Relaxed structures: amorphous SiO2/HfO2 with an oxide layer of 75% Ti and 25% Ra

Each slab has the added oxide between SiO2 below and HfO2 above. Learned potentials melted, quenched and relaxed it. DFT then relaxed only its middle, for up to 12 steps.

A slab (Hf24O110Ra2Si24Ti6), relaxed in r2SCAN:
166
Lattice="10.5 0 0 0 10.5 0 0 0 29" pbc="T T F"
O 3.889 1.062 5.235
O 4.682 3.587 5.151
O 5.248 6.187 5.229
O 7.399 4.626 5.263
O 4.439 8.883 5.325
O 2.062 2.992 5.588
Si 5.783 4.693 5.646
O 0.279 1.008 5.668
O 9.86 3.636 5.839
Si 3.622 2.554 5.874
O 8.658 9.953 5.924
O 9.553 6.292 5.997
Si 5.192 7.603 6.023
Si 4.602 10.347 6.032
O 6.201 0.14 6.2
Si 0.587 2.57 6.16
Si 8.778 4.847 6.163
O 6.732 8.081 6.3
O 0.325 8.695 6.435
Si 10.162 10.208 6.465
Si 7.301 9.563 6.703
Si 10.303 7.266 7.089
O 5.727 4.439 7.239
O 4.367 7.405 7.394
O 3.867 2.398 7.494
O 4.069 10.345 7.578
O 8.222 4.952 7.71
O 1.017 6.368 7.705
O 0.714 2.523 7.775
O 10.142 0.188 8.019
O 9.318 7.638 8.333
O 7.586 9.566 8.305
Si 6.739 4.906 8.396
Si 4.22 1.172 8.52
Si 10.347 1.604 8.787
Si 4.479 6.776 8.867
O 8.905 2.294 9.009
O 3.195 5.769 9.005
O 5.985 6.19 8.974
O 5.687 1.172 9.226
Si 1.682 6.341 9.172
Si 8.478 8.658 9.319
O 3.138 1.49 9.691
O 7.076 4.029 9.727
O 1.752 7.86 9.767
O 0.75 5.433 10.121
O 0.462 1.155 10.212
O 4.411 7.649 10.211
Si 8.244 3.047 10.28
O 9.217 9.723 10.294
O 7.597 7.836 10.428
Si 6.116 1.01 10.79
O 3.247 9.87 10.976
O 9.518 3.695 11.094
Si 2.167 8.683 11.112
Si 3.249 0.973 11.232
O 7.39 1.953 11.152
O 6.405 9.999 11.234
Si 10.306 10.492 11.19
Si 0.283 4.692 11.473
O 4.789 1.408 11.679
Si 4.296 7.079 11.749
Si 6.919 8.548 11.743
O 0.834 9.351 11.669
O 4.033 5.484 11.888
O 1.688 4.033 12.091
O 2.83 7.678 12.22
O 2.24 1.412 12.386
O 5.67 7.673 12.363
O 9.876 0.779 12.527
O 10.23 5.659 12.632
Si 3.054 4.597 12.878
O 7.937 8.797 12.962
Ti 0.656 1.771 13.426
O 3.94 3.568 13.727
O 10.16 3.183 14.141
O 2.555 5.497 14.142
O 0.16 8.079 14.099
Ti 9.55 5.08 14.263
Ti 8.916 8.22 14.412
Ra 5.275 1.33 14.484
O 7.9 4.046 14.55
O 8.29 6.524 14.7
O 5.42 6.052 14.846
Hf 1.746 7.184 14.879
O 3.398 8.193 14.871
O 0.904 1.022 14.96
O 7.749 1.108 15.489
Ti 3.917 4.547 15.564
O 0.111 5.486 15.623
Ti 6.854 5.219 15.664
Hf 8.883 2.657 15.922
O 8.881 9.072 16.028
O 3.376 0.521 16.141
Hf 4.877 7.673 16.062
O 5.58 3.924 16.183
O 5.827 9.478 16.173
O 2.914 3.309 16.303
Hf 1.8 1.655 16.748
O 3.533 6.038 16.735
O 1.332 7.628 16.746
O 0.18 3.003 16.91
O 8.208 4.302 16.969
O 6.577 6.641 17.068
Hf 7.442 0.003 17.198
Hf 10.349 8.736 17.561
O 0.762 0.01 17.66
O 5.859 1.179 17.714
O 8.673 1.546 17.8
Hf 10.162 4.812 17.829
O 3.966 8.366 17.806
Hf 4.337 10.462 17.756
O 9.444 6.785 18.089
Hf 2.487 6.917 18.401
O 2.783 1.292 18.54
Hf 7.623 7.511 18.541
O 8.668 9.309 18.521
O 1.371 5.34 18.634
O 6.24 9.121 18.752
Ra 6.012 3.742 19.107
O 1.213 8.447 19.189
O 9.297 3.723 19.326
Ti 9.001 1.977 19.602
Hf 1.664 10.398 19.578
O 3.711 9.95 19.835
O 0.126 1.079 20.146
O 6.826 6.745 20.109
O 3.747 6.876 20.052
Hf 5.007 8.466 20.124
O 7.327 1.622 20.152
O 1.881 4.944 21.79
O 5.38 4.944 21.79
O 8.875 4.946 21.793
O 1.891 10.194 21.787
O 5.392 10.194 21.791
O 8.886 10.196 21.787
O 1.883 2.224 21.98
O 5.385 2.222 21.987
O 8.884 2.226 21.984
O 1.885 7.473 21.984
O 5.387 7.473 21.986
O 8.886 7.474 21.985
Hf 0.133 1.111 22.266
Hf 3.634 1.109 22.27
Hf 7.135 1.109 22.273
Hf 0.134 6.36 22.273
Hf 3.635 6.36 22.271
Hf 7.134 6.359 22.274
Hf 1.881 3.695 23.373
Hf 5.381 3.697 23.376
Hf 8.881 3.696 23.377
Hf 1.888 8.947 23.372
Hf 5.389 8.947 23.377
Hf 8.888 8.947 23.374
O 0.126 4.991 23.747
O 3.63 4.994 23.748
O 0.137 10.243 23.739
O 3.639 10.245 23.748
O 7.14 10.243 23.749
O 0.133 2.548 23.797
O 7.133 2.549 23.801
O 3.629 2.552 23.796
O 7.124 4.991 23.751
O 0.138 7.801 23.8
O 3.636 7.803 23.796
O 7.138 7.799 23.802

A slab (Hf24O110Ra2Si24Ti6), relaxed in r2SCAN:
166
Lattice="10.5 0 0 0 10.5 0 0 0 29" pbc="T T F"
O 6.951 3.549 5.119
O 6.337 0.711 5.188
O 8.089 6.135 5.444
O 4.456 2.57 5.489
O 9.718 8.455 5.501
Si 6.037 2.273 5.63
O 7.079 8.586 5.671
O 1.895 8.942 5.653
O 0.237 0.528 5.796
Si 8.378 7.651 6.036
O 2.039 2.406 6.126
Si 7.242 4.876 6.091
Si 0.393 9.435 6.095
Si 6.135 9.835 6.11
O 3.613 6.975 6.18
O 4.548 9.423 6.16
O 5.799 5.492 6.485
Si 3.227 8.515 6.508
O 9.952 2.892 6.617
Si 0.662 1.818 6.702
Si 3.451 2.865 6.745
O 3.433 4.455 7.027
Si 4.321 5.8 7.051
O 6.229 2.314 7.228
O 8.01 4.345 7.436
O 8.595 7.397 7.624
O 6.647 10.227 7.607
O 0.296 9.447 7.708
Si 8.977 3.139 7.899
O 2.76 8.645 8.082
Si 6.831 1.205 8.228
O 3.767 2.085 8.162
O 0.946 1.65 8.312
O 8.358 1.677 8.33
O 4.397 6.359 8.547
Si 1.286 8.733 8.769
O 0.512 7.299 8.946
Si 9.352 7.713 9.04
O 9.811 3.519 9.218
Si 4.634 2.311 9.519
O 5.979 1.413 9.562
O 5.027 3.89 9.575
Si 0.357 2.343 9.663
O 9.196 9.232 9.659
Si 4.622 5.427 9.938
O 8.532 6.819 10.105
O 1.585 9.472 10.146
O 1.459 3.23 10.448
O 10.194 1.175 10.536
O 3.829 1.732 10.779
O 5.792 6.106 10.829
O 3.257 5.2 10.859
Si 9.271 10.33 10.89
Si 2.19 4.166 11.532
Ti 7.489 6.461 11.5
O 7.96 0.258 11.608
Si 1.354 9.504 11.737
O 10.271 9.614 12.043
O 8.556 5.159 12.102
O 2.048 0.385 12.206
Si 3.212 1.522 12.243
O 1.098 5.206 12.268
O 1.853 8.038 12.319
O 2.725 3.063 12.627
O 7.721 7.789 12.83
Si 1.335 6.695 13.062
O 4.246 0.879 13.317
O 10.27 6.873 13.509
Ti 9.637 4.939 13.566
Ra 8.651 0.963 13.985
O 6.048 5.005 13.988
O 8.454 3.612 14.124
O 2.285 6.268 14.285
Ti 8.613 7.743 14.381
Si 3.792 0.277 14.778
Si 7.309 4.585 14.823
O 8.367 5.939 14.8
O 2.536 9.749 14.765
O 0.614 1.908 14.889
O 9.834 9.007 15.08
O 0.161 4.822 15.168
O 5.046 9.852 15.339
Ra 4.74 6.547 15.532
O 3.417 1.581 15.636
O 7.173 8.287 15.63
Ti 1.452 5.647 15.982
Hf 1.07 9.301 16.042
Ti 1.718 2.23 16.121
O 7.084 4.175 16.335
Si 6.349 9.566 16.261
O 7.236 0.391 16.398
O 2.465 4.19 16.352
O 1.992 7.541 16.42
O 1.48 0.518 17.035
O 5.918 9.03 17.778
O 8.76 2.472 18.029
O 0.903 2.79 17.953
O 0.975 5.786 18.006
O 0.61 8.883 18.05
O 8.735 5.947 18.077
O 6.197 6.011 18.115
O 6.237 2.412 18.246
O 3.495 5.941 18.151
O 3.348 2.282 18.319
Hf 7.523 4.177 18.304
O 8.469 9.392 18.281
O 3.251 9.46 18.282
Hf 7.637 0.852 18.385
Hf 2.385 4.166 18.514
Hf 2.278 7.609 18.532
Hf 7.583 7.571 18.499
Ti 2.471 0.655 18.685
Hf 10.189 2.493 19.549
Hf 10.142 5.865 19.625
Hf 4.924 2.392 19.702
Hf 4.939 5.903 19.675
Hf 4.89 9.367 19.663
Hf 10.027 9.358 19.659
O 9.152 0.729 19.825
O 9.052 4.16 19.844
O 3.852 4.151 19.927
O 6.376 0.492 20.006
O 1.153 0.628 19.974
O 3.865 0.602 20.036
O 9.019 7.586 19.974
O 3.818 7.654 19.953
O 1.101 4.181 20.119
O 6.353 4.21 20.077
O 1.069 7.537 20.137
O 6.347 7.71 20.1
O 5.215 2.387 21.77
O 10.466 2.386 21.764
O 5.216 5.886 21.771
O 10.466 5.887 21.765
O 5.217 9.385 21.77
O 10.467 9.386 21.766
O 2.494 2.381 21.966
O 7.742 2.381 21.966
O 2.494 5.882 21.964
O 7.743 5.882 21.965
O 2.495 9.382 21.962
O 7.744 9.381 21.966
Hf 1.382 0.631 22.249
Hf 1.381 4.131 22.249
Hf 1.381 7.631 22.248
Hf 6.631 0.63 22.255
Hf 6.63 4.132 22.254
Hf 6.63 7.631 22.254
Hf 9.219 2.381 23.35
Hf 3.967 2.38 23.355
Hf 3.966 5.881 23.354
Hf 9.218 5.881 23.351
Hf 3.966 9.38 23.353
Hf 9.219 9.38 23.352
O 0.013 0.635 23.722
O 5.262 0.633 23.727
O 0.013 4.133 23.721
O 5.262 4.133 23.728
O 0.014 7.634 23.723
O 5.262 7.634 23.728
O 2.822 0.631 23.777
O 8.074 0.631 23.778
O 2.821 4.132 23.776
O 8.073 4.132 23.776
O 2.821 7.631 23.776
O 8.073 7.63 23.779

A slab (Hf24O110Ra2Si24Ti6), relaxed in r2SCAN:
166
Lattice="10.5 0 0 0 10.5 0 0 0 29" pbc="T T F"
O 7.549 8.555 5.228
O 9.002 6.321 5.41
O 10.416 8.448 5.365
O 5.518 10.246 5.573
O 6.22 2.295 5.76
Si 8.935 7.883 5.769
O 3.552 1.296 5.87
O 8.865 1.651 5.953
O 2.024 6.709 6.022
O 2.268 9.375 5.981
O 0.997 1.225 6.098
Si 5.123 1.172 6.25
O 8.237 4.099 6.219
O 0.493 4.634 6.168
Si 1.264 8.144 6.269
Si 6.49 9.203 6.307
Si 9.44 5.14 6.438
Si 2.34 0.419 6.504
Si 7.66 2.62 6.472
Si 10.136 1.412 6.923
Si 1.809 5.321 6.888
O 3.163 4.462 7.191
O 5.609 8.139 7.163
O 8.773 8.165 7.378
O 7.305 10.165 7.355
O 9.89 0.076 7.801
O 0.75 8.021 7.818
O 5.156 1.197 7.888
O 9.471 5.821 7.915
O 10.246 2.674 7.952
O 2.434 0.303 8.114
O 7.465 2.416 8.076
Si 8.641 9.618 8.08
O 1.423 5.681 8.441
O 5.323 3.706 8.588
Si 4.047 4.688 8.583
O 4.529 6.225 8.594
Si 0.167 6.698 8.614
Si 5.025 7.752 8.639
Si 6.013 2.256 8.785
O 3.753 8.69 9.055
Si 2.875 9.978 9.394
Si 10.203 2.993 9.641
O 6.204 7.917 9.694
O 8.69 9.368 9.696
O 3.337 4.295 9.931
O 9.929 7.114 9.945
O 8.974 3.972 9.998
O 1.47 9.568 10.116
O 6.013 1.673 10.306
O 3.678 0.429 10.415
O 0.978 3.676 10.415
O 9.982 1.633 10.53
O 7.106 5.597 10.649
Si 9.075 8.214 10.777
Si 6.444 7.019 11.036
Si 2.225 4.508 11.058
Si 4.969 0.874 11.26
Si 8.357 4.776 11.277
O 2.026 6.097 11.4
O 5.028 6.789 11.747
O 7.743 7.874 11.65
Si 1.154 9.371 11.661
O 10.319 8.458 11.889
Si 9.775 1.207 12.079
O 9.373 5.737 12.064
O 5.568 10.11 12.123
O 8.486 0.287 12.25
O 0.687 0.263 12.421
O 7.739 3.72 12.36
O 3.003 3.924 12.376
O 2.53 8.881 12.377
O 4.406 1.747 12.489
Ti 3.273 6.985 12.615
O 9.85 2.209 13.341
Si 3.517 2.767 13.378
Hf 0.186 6.46 13.408
O 0.782 4.651 13.546
Ti 4.141 9.582 13.607
Hf 7.08 0.001 13.666
O 2.215 6.73 13.941
O 4.496 7.96 13.869
O 2.197 1.982 13.951
Ti 8.044 3.299 14.101
O 7.198 1.791 14.497
Hf 1.047 0.067 14.592
O 4.431 3.251 14.61
O 0.22 8.81 14.619
O 5.291 10.393 14.738
Hf 0.726 3.236 14.828
O 7.969 9.277 14.776
O 9.528 6.383 14.971
O 2.859 9.989 14.997
O 9.348 3.734 15.346
O 6.963 4.399 15.277
O 0.435 1.331 15.938
Hf 9.155 8.245 15.932
Ti 5.606 3.263 16.074
Ti 4.141 0.123 16.438
O 1.559 3.899 16.457
Hf 8.544 5.197 16.59
O 7.706 6.986 16.64
O 5.343 1.542 16.805
O 4.686 4.103 17.301
O 2.721 0.806 17.447
O 4.509 9.274 17.39
O 9.882 9.312 17.424
O 10.169 6.269 17.497
O 7.293 3.024 17.625
O 7.435 10.344 17.787
Hf 1.098 1.943 17.865
O 10.023 3.313 17.91
Hf 1.282 5.09 18.124
Ra 5.434 6.788 18.05
Ti 6.712 1.356 18.279
O 2.605 6.4 18.323
O 7.988 5.242 18.671
O 2.244 3.323 18.906
Ra 2.373 9.047 19.067
Hf 8.992 9.99 19.121
Hf 4.245 3.312 19.219
Hf 8.708 3.425 19.294
Hf 9.206 6.846 19.313
O 0.268 0.948 19.357
O 7.867 8.278 19.413
O 8.109 1.48 19.563
O 5.298 1.63 19.592
O 5.263 4.807 19.818
O 10.43 5.011 19.79
O 10.464 8.392 19.791
O 4.005 3.164 21.388
O 9.257 3.167 21.378
O 4.006 6.661 21.387
O 9.258 6.66 21.378
O 4.01 10.161 21.386
O 9.261 10.159 21.378
O 1.285 3.156 21.58
O 6.532 3.16 21.583
O 1.285 6.656 21.582
O 6.534 6.659 21.583
O 1.287 10.156 21.577
O 6.535 10.159 21.579
Hf 0.175 1.405 21.862
Hf 5.422 1.408 21.871
Hf 0.171 4.906 21.865
Hf 5.42 4.91 21.873
Hf 0.174 8.405 21.863
Hf 5.423 8.409 21.871
Hf 2.755 3.155 22.972
Hf 8.01 3.159 22.965
Hf 2.757 6.655 22.972
Hf 8.011 6.657 22.966
Hf 2.757 10.155 22.969
Hf 8.011 10.157 22.963
O 4.053 1.409 23.343
O 9.305 1.411 23.332
O 4.05 4.91 23.346
O 9.303 4.911 23.339
O 4.053 8.408 23.343
O 9.305 8.407 23.334
O 1.61 1.404 23.393
O 6.865 1.408 23.393
O 1.609 4.903 23.395
O 6.863 4.909 23.396
O 1.61 8.407 23.393
O 6.864 8.41 23.394

A slab (Hf24O110Ra2Si24Ti6), relaxed in r2SCAN:
166
Lattice="10.5 0 0 0 10.5 0 0 0 29" pbc="T T F"
O 5.884 4.93 5.175
O 6.747 2.186 5.262
O 7.482 9.965 5.328
O 4.007 6.961 5.46
O 6.456 7.503 5.473
O 4.28 2.982 5.624
O 2.395 1.121 5.744
O 2.08 8.963 5.668
Si 5.82 3.424 5.831
O 1.711 3.65 5.828
O 1.597 6.34 5.797
Si 5.43 6.338 5.903
Si 7.099 0.85 6.128
Si 2.645 7.499 6.149
Si 7.484 8.54 6.139
O 9.919 5.189 6.247
O 8.898 7.745 6.186
Si 2.865 2.581 6.264
Si 1.023 4.974 6.439
Si 1.762 10.338 6.498
O 0.201 0.15 6.828
O 5.765 0.5 7.028
O 8.332 1.097 7.148
Si 9.241 6.435 7.076
O 6.34 3.605 7.372
O 5.428 6.012 7.518
O 7.07 8.876 7.688
O 7.943 5.783 7.768
O 2.886 7.628 7.754
O 3.097 2.569 7.864
O 2.472 10.2 7.942
Si 9.657 0.679 7.958
O 1.308 4.886 8.041
Si 6.574 5.019 8.155
O 10.321 6.966 8.198
Si 6.027 9.979 8.278
Si 3.154 8.936 8.676
O 10.076 2.051 8.753
O 4.735 9.194 8.806
Si 0.539 5.844 9.114
O 9.43 9.983 9.059
O 6.683 0.436 9.361
Si 3.096 2.543 9.481
O 6.437 4.6 9.69
O 9.859 4.953 9.788
O 3.785 1.148 9.945
O 1.624 2.61 10.095
Si 0.141 2.116 10.312
O 3.788 3.752 10.326
O 1.344 6.641 10.257
O 2.926 9.119 10.29
Si 9.545 9.912 10.697
Si 6.734 0.625 10.946
Si 3.803 10.377 10.943
O 0.041 0.659 11.004
O 6.741 2.256 11.206
Si 6.615 3.912 11.152
O 10.178 8.519 11.247
Si 9.488 4.716 11.355
O 8.09 10.313 11.38
O 9.944 3.113 11.453
O 5.385 10.318 11.478
Si 0.644 7.218 11.647
O 7.933 4.643 11.711
Si 3.857 3.972 11.974
O 5.435 4.436 12.145
O 10.176 5.956 12.127
O 2.982 0.075 12.31
O 3.953 2.494 12.699
O 2.806 4.88 12.738
O 1.717 7.418 12.803
O 1.379 2.139 12.854
Si 2.774 1.468 13.143
Ti 10.25 2.511 13.684
O 9.095 1.216 14.036
O 9.375 4.036 14.034
Ti 2.079 6.056 14.218
O 2.992 0.934 14.628
Ra 3.966 8.871 14.583
O 3.659 6.197 15.001
O 0.92 5.151 15.268
O 1.519 7.77 15.318
O 0.5 2.392 15.445
Ra 5.375 4.168 15.535
Ti 9.733 4.53 15.831
Ti 9.257 1.04 15.905
O 0.35 10.436 15.916
Ti 1.956 1.365 16.167
O 8.695 5.951 16.153
O 8.531 2.866 16.326
O 8.144 10.258 16.33
O 3.128 2.756 16.449
Ti 0.981 8.818 16.569
O 2.652 9.93 16.624
O 9.929 8.348 17.776
O 9.836 4.523 17.933
O 9.653 1.159 18.026
O 4.506 4.751 18.042
O 1.785 1.347 18.12
O 7.222 4.667 18.124
O 4.45 8.115 18.122
Hf 8.482 6.354 18.168
O 1.916 8.062 18.194
O 7.322 8.082 18.155
O 4.321 1.104 18.285
O 7.15 1.206 18.295
O 2.019 4.729 18.29
Hf 8.439 2.888 18.419
Hf 8.398 9.913 18.351
Hf 3.228 2.975 18.491
Hf 3.284 6.388 18.597
Hf 3.33 9.849 18.577
O 9.922 6.432 19.646
Hf 0.495 1.181 19.682
Hf 5.784 1.165 19.726
Hf 0.572 4.645 19.654
Hf 5.888 4.678 19.688
Hf 5.915 8.116 19.675
Hf 0.517 8.162 19.688
O 9.911 9.893 19.843
O 9.906 2.912 19.892
O 4.709 2.978 19.899
O 4.681 6.396 20.01
O 4.761 9.827 20.012
O 1.93 2.901 20.142
O 7.209 2.98 20.146
O 7.233 6.377 20.085
O 1.946 9.931 20.084
O 7.23 9.857 20.098
O 1.944 6.448 20.17
O 0.811 1.172 21.802
O 6.063 1.169 21.804
O 0.808 4.659 21.812
O 6.058 4.659 21.806
O 0.81 8.158 21.801
O 6.061 8.159 21.799
O 3.336 1.162 21.992
O 8.586 1.165 22
O 3.332 4.658 22.006
O 8.584 4.662 22.009
O 3.332 8.156 21.99
O 8.583 8.163 21.997
Hf 2.216 2.909 22.292
Hf 7.468 2.913 22.294
Hf 2.216 6.406 22.291
Hf 7.468 6.411 22.288
Hf 2.22 9.909 22.279
Hf 7.471 9.914 22.287
Hf 4.802 1.159 23.383
Hf 10.055 1.163 23.386
Hf 4.803 4.657 23.389
Hf 10.052 4.661 23.395
Hf 4.801 8.156 23.378
Hf 10.052 8.162 23.384
O 0.844 9.914 23.746
O 0.844 2.909 23.765
O 3.652 2.905 23.818
O 6.092 2.911 23.763
O 8.904 2.912 23.822
O 0.842 6.414 23.762
O 3.654 6.412 23.814
O 6.092 6.41 23.755
O 8.902 6.417 23.817
O 3.653 9.907 23.804
O 6.091 9.91 23.75
O 8.905 9.912 23.815

A slab (Hf24O110Ra2Si24Ti6), relaxed in r2SCAN:
166
Lattice="10.5 0 0 0 10.5 0 0 0 29" pbc="T T F"
O 0.84 8.941 5.172
O 9.098 7.178 5.415
O 3.725 9.862 5.435
O 5.346 7.885 5.491
O 6.382 10.398 5.626
O 1.665 0.791 5.739
O 8.989 4.465 5.677
O 8.192 1.866 5.832
O 2.261 3.598 5.903
O 4.191 5.452 5.867
O 6.791 5.821 5.892
Si 2.143 9.735 5.876
Si 9.937 8.491 5.951
O 8.937 9.77 6.041
Si 5.168 9.394 6.059
Si 8.383 5.905 6.161
Si 7.77 0.373 6.34
Si 5.375 6.476 6.29
Si 1.586 2.216 6.501
Si 9.028 3.075 6.529
O 0.037 2.566 6.707
Si 2.922 4.879 6.695
O 1.899 6.135 6.934
O 2.336 8.826 7.237
O 10.449 7.977 7.406
Si 1.474 7.513 7.714
O 5.347 9.317 7.688
O 8.534 5.994 7.786
O 7.542 0.557 7.935
O 2.355 1.893 7.888
O 5.153 6.781 7.887
O 8.458 3.424 8.026
O 3.437 4.273 8.126
Si 5.214 8.133 8.802
Si 2.932 2.97 8.941
Si 8.52 4.809 8.897
Si 8.296 0.321 9.324
O 1.642 7.366 9.317
O 8.576 9.226 9.391
O 9.811 0.926 9.497
O 3.886 8.515 9.594
O 9.891 4.827 9.779
O 1.568 9.937 9.792
O 4.055 2.189 9.87
O 7.256 4.84 9.916
O 6.317 8.145 9.943
O 1.777 3.399 10.011
Si 2.395 8.57 10.129
Si 0.384 0.25 10.53
O 7.383 0.691 10.604
O 9.297 7.109 10.564
Si 8.948 8.618 10.821
Si 9.988 5.738 11.123
O 0.943 1.364 11.514
Si 4.1 1.754 11.461
Si 1.531 2.886 11.545
Si 7.166 5.116 11.505
O 10.095 9.61 11.466
Si 6.289 8.038 11.561
O 2.529 8.397 11.737
O 3.584 0.242 11.776
O 0.808 6.237 11.836
O 6.435 6.491 11.838
O 7.752 8.703 11.952
Si 7.136 1.304 12.1
O 5.593 1.783 12.059
O 8.734 5.169 12.098
O 3.032 2.76 12.201
O 8.306 2.401 12.289
O 0.428 3.759 12.312
O 5.019 8.581 12.322
O 6.278 4.145 12.405
Si 3.752 9.51 12.842
Hf 1.263 7.579 13.226
O 7.297 0.327 13.402
Ti 9.359 3.439 13.353
O 9.958 8.031 13.81
O 2.482 9.221 13.948
Ti 8.722 9.432 13.987
Ti 6.253 4.628 14.193
O 4.617 10.154 14.176
O 9.985 2.538 14.644
O 8.012 4.255 14.62
O 5.949 6.307 14.627
O 1.91 6.385 14.574
O 7.327 8.787 15.069
O 9.629 10.384 15.051
Hf 6.252 0.096 15.359
O 5.722 3.46 15.429
O 1.72 1.366 15.62
Hf 3.011 10.474 15.661
O 7.629 1.399 16.027
O 3.289 4.089 16.144
Ti 2.679 5.763 16.12
O 4.648 1.084 16.227
Ti 7.516 3.141 16.274
Hf 5.944 7.449 16.263
Hf 0.025 1.773 16.526
O 4.045 6.921 16.594
Ra 10.369 8.221 16.842
O 5.888 9.401 17.041
O 9.129 3.504 17.07
O 2.413 9.421 17.155
Hf 4.344 2.847 17.288
O 1.364 5.867 17.339
O 6.744 6.42 17.629
O 0.023 0.234 17.753
O 6.375 3.092 17.793
O 0.974 2.984 17.893
O 3.138 1.481 18.369
Hf 10.372 4.745 18.412
O 9.405 6.541 18.489
O 8.208 9.445 18.754
O 3.637 3.805 18.928
Hf 6.178 9.759 19.111
Hf 2.419 10.131 19.105
O 4.189 9.346 19.31
Ti 2.128 2.857 19.444
Ra 3.81 6.46 19.383
O 8.961 1.674 19.494
Hf 7.662 6.277 19.466
Hf 7.452 2.903 19.577
O 8.772 4.463 19.61
Hf 9.715 10.377 19.556
O 0.863 8.9 19.66
O 6.259 1.149 19.908
O 1.146 4.513 19.94
O 1.212 1.18 20.028
O 6.324 4.787 20.006
O 6.378 7.951 19.984
O 2.391 2.963 21.63
O 7.639 2.974 21.622
O 2.393 6.469 21.629
O 7.643 6.46 21.622
O 2.389 9.966 21.63
O 7.637 9.962 21.621
O 5.113 2.968 21.817
O 10.365 2.968 21.816
O 5.116 6.466 21.814
O 10.368 6.468 21.821
O 5.112 9.968 21.817
O 10.363 9.968 21.816
Hf 0.982 1.217 22.112
Hf 6.229 1.217 22.105
Hf 0.985 4.717 22.112
Hf 6.236 4.717 22.107
Hf 0.984 8.218 22.114
Hf 6.232 8.217 22.104
Hf 3.651 2.965 23.212
Hf 8.898 2.967 23.206
Hf 3.653 6.465 23.21
Hf 8.897 6.465 23.208
Hf 3.647 9.965 23.213
Hf 8.896 9.965 23.205
O 2.356 1.216 23.584
O 4.799 1.217 23.637
O 7.606 1.218 23.57
O 10.046 1.216 23.634
O 2.362 4.718 23.582
O 4.803 4.716 23.635
O 7.609 4.719 23.583
O 10.05 4.715 23.636
O 2.359 8.218 23.585
O 4.801 8.215 23.633
O 7.607 8.214 23.574
O 10.048 8.218 23.637
